Relaxed surfaces of Ca3Al2O6 (R-3m)

Miller indices refer to the conventional cell with roughly a = 10.8 Å, c = 13.0 Å. A slab's termination, or an adsorbate's site, needn't be the most stable one. Unless it was free, the lattice is the bulk crystal's, which may come from another functional.

A (10-11) slab (12 Al, 18 Ca and 36 O atoms), relaxed in r2SCAN with the first 26 atoms held:
66
Lattice="7.6888 0 0 -0.0246 7.6887 0 0 0 30.3974" pbc="T T F"
Al 5.524 1.959 13.058
Al 1.941 5.531 13.058
Al 2.115 2.122 13.222
O 3.82 1.8 13.38
O 1.788 3.826 13.38
Ca 5.839 5.858 13.386
O 6.075 0.427 13.606
O 6.062 3.527 13.603
O 0.408 6.076 13.606
O 3.507 6.073 13.603
O 1.564 1.569 14.752
Ca 3.807 3.82 15.199
Ca 7.652 3.82 15.199
Ca 3.795 7.664 15.199
Ca 7.64 7.664 15.199
O 6.05 6.07 15.646
O 4.108 1.566 16.795
O 7.207 1.563 16.791
O 1.553 4.113 16.795
O 1.54 7.212 16.791
Ca 1.776 1.782 17.011
O 5.827 3.814 17.018
O 3.795 5.839 17.018
Al 5.5 5.517 17.175
Al 5.674 2.109 17.339
Al 2.091 5.681 17.339
Ca 7.198 7.54 7.797
Ca 7.18 3.911 8.035
O 6.083 5.781 7.997
O 6.799 1.797 8.542
O 1.208 7.238 9.027
O 1.217 4.131 9.355
Ca 1.918 1.806 9.491
O 3.636 5.88 9.51
Al 5.3 5.515 9.567
O 4.015 1.4 9.689
Al 1.932 5.742 9.662
Al 5.559 2.134 9.799
O 5.821 3.868 9.827
O 5.882 6.337 11.03
Ca 3.843 7.458 11.289
O 6.199 1.814 11.406
O 1.74 6.026 11.392
Ca 7.649 3.703 11.472
O 1.442 1.675 11.673
Ca 7.627 7.623 11.696
Ca 3.923 7.598 18.648
O 5.818 6.214 18.744
Ca -0.007 7.515 18.84
O 5.839 1.655 19.057
O 2.139 6.176 19.062
O 0.961 1.66 19.501
Ca 7.425 3.574 19.511
O 3.558 1.249 20.406
O 2.08 3.776 20.594
Al 1.862 5.495 20.636
Al 5.255 1.746 20.706
O 0.142 5.684 20.728
Al 2.047 2.051 20.774
Ca 5.733 5.88 21.043
O 5.452 3.426 21.243
O 5.611 0.369 21.741
O 3.144 5.904 21.82
Ca 3.498 3.778 22.376
O 2.238 1.941 22.545
Ca 3.555 0.215 22.554

A (01-12) slab (12 Al, 18 Ca and 36 O atoms), relaxed in r2SCAN with the first 24 atoms held:
66
Lattice="7.6888 0 0 0 10.891 0 0 0 26.8063" pbc="T T F"
O 1.54 1.445 11.498
O 1.54 9.446 11.498
O 6.037 3.642 12.066
O 1.763 4.011 12.119
O 1.763 6.88 12.119
O 6.037 7.249 12.066
O 4.083 0 12.943
O 7.182 0 12.938
Al 1.916 5.445 13.095
Ca 1.751 0 13.248
Ca 3.783 2.723 13.403
Ca 7.627 2.723 13.403
Ca 3.783 8.168 13.403
Ca 7.627 8.168 13.403
Ca 5.814 5.445 13.558
Al 5.649 0 13.711
O 0.383 5.445 13.868
O 3.483 5.445 13.864
O 5.802 1.434 14.687
O 1.528 1.803 14.74
O 1.528 9.087 14.74
O 5.802 9.457 14.687
O 6.026 4.001 15.308
O 6.026 6.89 15.308
O 7.253 5.682 7.417
O 4.043 5.514 7.516
Ca 1.726 4.967 7.849
Al 5.689 5.243 8.184
Ca 7.447 7.75 8.266
Ca 3.781 7.462 8.394
O 1.713 7.285 9.188
O 5.931 3.969 9.322
O 5.702 6.692 9.296
O 1.319 3.741 9.485
O 6.535 9.126 9.714
O 5.776 1.172 10.256
Al 5.445 2.842 10.551
Al 5.593 7.938 10.561
O 3.864 8.386 10.563
Ca 7.555 0.014 10.735
Ca 7.502 4.996 10.73
Ca 3.822 0.254 10.777
Al 2.078 2.938 10.808
Al 2.112 7.984 10.808
O 3.768 2.639 10.957
O 3.797 8.084 15.849
Al 5.453 2.539 15.998
Ca 3.744 5.699 16.029
Al 5.488 8.384 15.998
Ca 0.011 5.46 16.072
Ca 0.063 10.442 16.076
Al 1.972 2.492 16.245
O 3.701 2.941 16.243
Al 2.12 8.287 16.255
O 1.789 6.617 16.55
O 1.031 3.68 17.093
O 6.246 9.187 17.321
O 1.863 1.247 17.51
O 1.635 9.415 17.484
O 5.852 1.84 17.619
Ca 3.784 2.017 18.412
Ca 0.118 2.304 18.54
Al 1.877 10.689 18.622
Ca 5.839 10.412 18.957
O 3.523 0.068 19.291
O 0.313 0.237 19.389

A (01-12) slab (18 Al, 27 Ca and 54 O atoms), relaxed in r2SCAN with the first 45 atoms held:
99
Lattice="7.6888 0 0 0 10.891 0 0 0 32.2343" pbc="T T F"
O 4.083 0 12.943
O 7.182 0 12.938
Al 1.916 5.445 13.095
Ca 1.751 0 13.248
Ca 3.783 2.723 13.403
Ca 7.627 2.723 13.403
Ca 3.783 8.168 13.403
Ca 7.627 8.168 13.403
Ca 5.814 5.445 13.558
Al 5.649 0 13.711
O 0.383 5.445 13.868
O 3.483 5.445 13.864
O 5.802 1.434 14.687
O 1.528 1.803 14.74
O 1.528 9.087 14.74
O 5.802 9.457 14.687
O 6.026 4.001 15.308
O 6.026 6.89 15.308
Al 5.475 2.53 16.001
Al 5.475 8.361 16.001
Ca 7.615 0 16.117
O 3.77 2.869 16.117
Ca 3.77 5.445 16.117
Ca 7.615 5.445 16.117
O 3.77 8.022 16.117
Al 2.066 2.53 16.233
Al 2.066 8.361 16.233
O 1.515 4.001 16.926
O 1.515 6.89 16.926
O 1.739 1.434 17.547
O 6.013 1.803 17.494
O 6.013 9.087 17.494
O 1.739 9.457 17.547
O 4.058 5.445 18.371
O 7.158 5.445 18.366
Al 1.892 0 18.523
Ca 1.727 5.445 18.676
Ca 3.758 2.723 18.831
Ca 7.603 2.723 18.831
Ca 3.758 8.168 18.831
Ca 7.603 8.168 18.831
Ca 5.79 0 18.986
Al 5.625 5.445 19.139
O 0.359 0 19.296
O 3.458 0 19.292
O 4.094 5.659 7.543
O 7.275 5.768 7.505
Ca 1.804 5.116 7.934
Al 5.703 5.309 8.239
Ca 7.429 7.812 8.32
Ca 3.872 7.623 8.379
O 1.766 7.406 9.069
O 5.949 3.951 9.256
O 5.732 6.675 9.471
O 1.456 3.893 9.611
O 6.414 9.158 9.72
O 5.807 1.208 10.246
Al 5.496 2.878 10.54
O 3.81 8.504 10.528
Ca 3.866 0.289 10.746
Ca 7.543 5.019 10.68
Al 2.107 7.976 10.749
Al 5.518 7.99 10.652
Ca 7.541 10.867 10.715
Al 2.129 2.928 10.878
O 3.842 2.732 11.071
O 1.686 1.255 11.152
O 1.377 9.278 11.592
O 1.85 6.685 11.876
O 6.22 3.698 11.968
O 5.759 7.474 12.28
O 1.761 3.793 12.379
O 5.78 3.793 19.856
O 1.782 7.474 19.954
O 1.321 3.698 20.266
O 5.691 6.685 20.358
O 6.164 9.278 20.643
O 5.855 1.255 21.083
O 3.699 2.732 21.164
Al 5.412 2.928 21.356
Ca 3.675 0.289 21.488
Al 5.434 7.976 21.485
Ca 0 10.867 21.52
Ca 7.687 5.019 21.554
Al 2.023 7.99 21.582
Al 2.045 2.878 21.694
O 3.731 8.504 21.706
O 1.734 1.208 21.989
O 1.127 9.158 22.514
O 6.085 3.893 22.623
O 1.809 6.675 22.763
O 1.592 3.951 22.979
O 5.775 7.406 23.166
Ca 3.669 7.623 23.855
Ca 0.112 7.812 23.914
Al 1.838 5.309 23.996
Ca 5.737 5.116 24.301
O 3.447 5.659 24.692
O 0.266 5.768 24.729
